Relaxed structures: F-43m BAs(111)B on P63mc InN(10-10)

4 cells of BAs(111)B on 2 of InN(10-10), with [1-10] along [1-21-3]; the film is strained by +4.7% and −2.2% in the plane and −0.1% along its normal. The learned potential PET-MAD placed the film on the substrate, for up to three pairs of terminations. DFT then relaxed up to 6 Å on each side of the interface, with the rest of the substrate held and the rest of the film rigid, and the same atoms of each slab alone.

The strained slab of F-43m BAs(111)B alone (32 As and 32 B atoms), relaxed in r2SCAN+rVV10:
64
Lattice="3.5404 5.723 0 -3.5404 5.723 0 0 0 33.6" pbc="T T F"
B 0.003 10.015 6.67
As 0.004 6.229 7.143
As 0.004 0.496 7.388
As -1.82 3.382 7.4
As 1.827 3.382 7.399
B 0.004 4.398 8.027
B -1.666 7.116 8.03
B 1.674 7.116 8.03
B 0.004 10.045 8.387
As 0.004 4.276 10.134
As -1.762 7.14 10.135
As 1.77 7.14 10.135
As 0.004 10.011 10.332
B 0.004 2.341 10.836
B -1.743 5.218 10.871
B 1.751 5.219 10.871
B 0.004 8.044 10.868
As 0.004 2.33 12.932
As -1.766 5.192 12.932
As 1.774 5.192 12.932
As 0.004 8.053 12.932
B 0.003 0.399 13.616
B -1.767 3.261 13.616
B 1.774 3.261 13.616
B 0.003 6.122 13.616
As 0.004 0.423 15.689
As -1.766 3.284 15.689
As 1.774 3.284 15.689
As 0.004 6.146 15.689
B 0.003 4.215 16.374
B -1.767 7.076 16.374
B 1.774 7.076 16.374
B 0.003 9.938 16.374
As 0.004 4.238 18.447
As -1.766 7.1 18.447
As 1.774 7.1 18.447
As 0.004 9.961 18.447
B 0.003 2.307 19.131
B -1.767 5.168 19.131
B 1.774 5.168 19.131
B 0.003 8.03 19.131
As 0.004 2.33 21.204
As -1.766 5.192 21.204
As 1.774 5.192 21.204
As 0.004 8.053 21.204
B 0.003 0.399 21.888
B -1.767 3.261 21.888
B 1.774 3.261 21.888
B 0.003 6.122 21.888
As -1.767 3.246 23.945
As 1.773 3.242 23.945
As 0.003 0.376 23.955
As 0.003 6.118 23.952
B 0.003 4.173 24.586
B -1.769 7.031 24.642
B 1.774 7.034 24.641
B 0.001 9.876 24.649
As -0.002 4.171 26.73
As -1.714 7.098 26.8
As 1.703 7.108 26.8
As -0.004 9.714 26.783
B -0.004 2.153 26.918
B -1.85 5.119 26.933
B 1.842 5.126 26.931

The interface (32 As, 32 B, 32 In and 32 N atoms), relaxed in r2SCAN+rVV10:
128
Lattice="3.5404 5.723 0 -3.5404 5.723 0 0 0 60.48" pbc="T T F"
N -1.771 3.538 7.283
N 1.769 3.538 7.283
In -1.772 5.551 7.572
In 1.768 5.551 7.572
In 0 2.881 8.214
In 0 8.604 8.214
N -0.002 0.724 8.298
N -0.002 6.447 8.298
N -0.001 3.559 10.331
N -0.001 9.282 10.331
In -0.001 5.714 10.399
In -0.001 11.437 10.399
In -1.771 2.888 11.349
In 1.77 2.888 11.349
N -1.772 6.438 11.359
N 1.769 6.438 11.359
N -1.77 3.566 13.404
N 1.77 3.566 13.404
In -1.77 5.734 13.404
In 1.77 5.734 13.404
N 0 0.705 14.426
In 0 2.872 14.426
N 0 6.428 14.426
In 0 8.595 14.426
In 0 0.011 16.47
N 0 3.566 16.47
In 0 5.734 16.47
N 0 9.289 16.47
In -1.77 2.872 17.492
In 1.77 2.872 17.492
N -1.77 6.428 17.492
N 1.77 6.428 17.492
N -1.77 3.566 19.537
N 1.77 3.566 19.537
In -1.77 5.734 19.537
In 1.77 5.734 19.537
N 0 0.705 20.558
In 0 2.872 20.558
N 0 6.428 20.558
In 0 8.595 20.558
In 0 0.011 22.603
N 0 3.566 22.603
In 0 5.734 22.603
N 0 9.289 22.603
In -1.77 2.872 23.625
In 1.77 2.872 23.625
N -1.77 6.428 23.625
N 1.77 6.428 23.625
N -1.73 3.583 25.648
N 1.79 3.548 25.69
In -1.792 5.745 25.665
In 1.753 5.714 25.658
In 0.063 8.581 26.638
N -0.034 0.703 26.733
In -0.001 2.868 26.679
N -0.021 6.409 26.734
In 3.452 5.678 28.735
N 0.208 9.268 28.656
N 0.07 3.545 28.751
In -0.05 5.701 28.75
In -1.632 8.577 29.547
N -1.88 6.39 29.809
N 1.66 6.424 29.873
In -1.599 2.973 30.002
As -2.067 6.075 31.662
As 1.46 6.128 31.727
As -0.493 8.936 31.837
B -2.168 4.07 32.13
B -0.298 1.199 32.389
B -0.346 6.994 32.435
B 1.542 4.279 32.502
As -2.067 4.08 34.308
As -0.295 1.255 34.417
As 1.416 4.152 34.477
As -0.321 6.956 34.471
B -0.346 5.027 35.129
B -2.084 7.914 35.116
B 1.46 7.893 35.092
B -0.288 10.753 35.102
As -0.314 5.019 37.179
As -2.084 7.881 37.179
As 1.456 7.881 37.179
As -0.314 10.742 37.179
B -0.314 3.088 37.863
B -2.085 5.95 37.863
B 1.456 5.949 37.863
B -0.314 8.811 37.863
As -0.314 3.112 39.936
As -2.084 5.973 39.936
As 1.456 5.973 39.936
As -0.314 8.835 39.936
B -0.314 1.18 40.621
B -2.084 4.042 40.621
B 1.456 4.042 40.621
B -0.314 6.903 40.621
As -0.314 1.204 42.694
As -2.084 4.065 42.694
As 1.456 4.065 42.694
As -0.314 6.927 42.694
B -0.314 4.996 43.378
B -2.085 7.857 43.378
B 1.456 7.857 43.378
B -0.314 10.719 43.378
As -0.314 5.019 45.451
As -2.084 7.881 45.451
As 1.456 7.881 45.451
As -0.314 10.742 45.451
B -0.314 3.088 46.135
B -2.085 5.95 46.135
B 1.456 5.949 46.135
B -0.314 8.811 46.135
As -0.314 3.1 48.192
As -2.059 5.914 48.193
As 1.426 5.914 48.194
As -0.316 8.799 48.25
B -0.317 1.124 48.609
B -2.095 3.986 48.955
B 1.463 3.987 48.959
B -0.318 6.873 48.951
As -0.32 1.107 50.568
As -2.089 3.971 51.166
As 1.45 3.972 51.168
As -0.32 6.875 51.164
B -0.321 4.912 51.358
B -2.328 7.66 51.656
B 1.686 7.659 51.654
B -0.318 10.851 51.674
As -0.313 1.084 53.2

The strained slab of F-43m BAs(111)B alone (32 As and 32 B atoms), relaxed in r2SCAN+rVV10:
64
Lattice="3.5404 5.723 0 -3.5404 5.723 0 0 0 35.84" pbc="T T F"
As -2.073 5.998 6.937
As 1.454 5.998 6.937
As -0.309 8.79 6.903
B -0.309 6.871 7.92
B 2.339 4.529 8.21
B 3.231 6.066 8.18
B 0.583 10.252 8.21
As -0.309 6.918 9.987
As -0.309 1.181 10.075
As -2.148 4.1 10.075
As 1.529 4.1 10.075
B -0.309 4.998 10.703
B -2.061 7.857 10.706
B 1.442 7.857 10.706
B -0.309 10.742 10.879
As -0.309 4.981 12.828
As -2.08 7.842 12.828
As 1.461 7.842 12.828
As -0.309 10.704 12.828
B -0.31 3.049 13.512
B -2.08 5.911 13.512
B 1.46 5.911 13.512
B -0.31 8.772 13.512
As -0.309 3.073 15.585
As -2.08 5.934 15.585
As 1.461 5.934 15.585
As -0.309 8.796 15.585
B -0.31 1.142 16.269
B -2.08 4.003 16.269
B 1.46 4.003 16.269
B -0.31 6.865 16.269
As -0.309 1.165 18.342
As -2.08 4.027 18.342
As 1.461 4.027 18.342
As -0.309 6.888 18.342
B -0.31 4.957 19.026
B -2.08 7.819 19.026
B 1.46 7.819 19.026
B -0.31 10.68 19.026
As -0.309 4.981 21.1
As -2.08 7.842 21.1
As 1.461 7.842 21.1
As -0.309 10.704 21.1
B -0.31 3.049 21.784
B -2.08 5.911 21.784
B 1.46 5.911 21.784
B -0.31 8.772 21.784
As -0.31 3.061 23.84
As -2.055 5.876 23.842
As 1.43 5.875 23.842
As -0.312 8.76 23.898
B -0.313 1.085 24.258
B -2.09 3.947 24.604
B 1.468 3.948 24.607
B -0.314 6.834 24.6
As -0.315 1.068 26.216
As -2.084 3.932 26.814
As 1.454 3.933 26.817
As -0.315 6.836 26.812
B -0.316 4.873 27.006
B -2.323 7.621 27.304
B 1.69 7.62 27.303
B -0.313 10.812 27.323
As -0.308 1.045 28.849
